Relaxed surfaces of RbInSb (C2/m)

Miller indices refer to the conventional cell with roughly a = 12.3 Å, b = 4.7 Å, c = 9.1 Å, beta = 121.3°. A slab's termination, or an adsorbate's site, needn't be the most stable one. Unless it was free, the lattice is the bulk crystal's, which may come from another functional.

A (001) slab (4 In, 4 Rb and 4 Sb atoms), relaxed in r2SCAN+rVV10:
12
Lattice="4.5994 0 0 -2.2997 6.0639 0 0 0 28.6692" pbc="T T F"
Rb 2.3 5.104 7.999
Sb 0 2.495 8.77
In 2.3 1.46 10.226
In 0 4.57 10.911
Sb 2.3 3.53 12.366
Rb 0 0.848 13.2
Rb 0 3.741 15.47
Sb 2.3 1.059 16.304
In 0 0.019 17.758
In 2.3 3.13 18.443
Sb 0 2.095 19.899
Rb 0 5.549 20.67
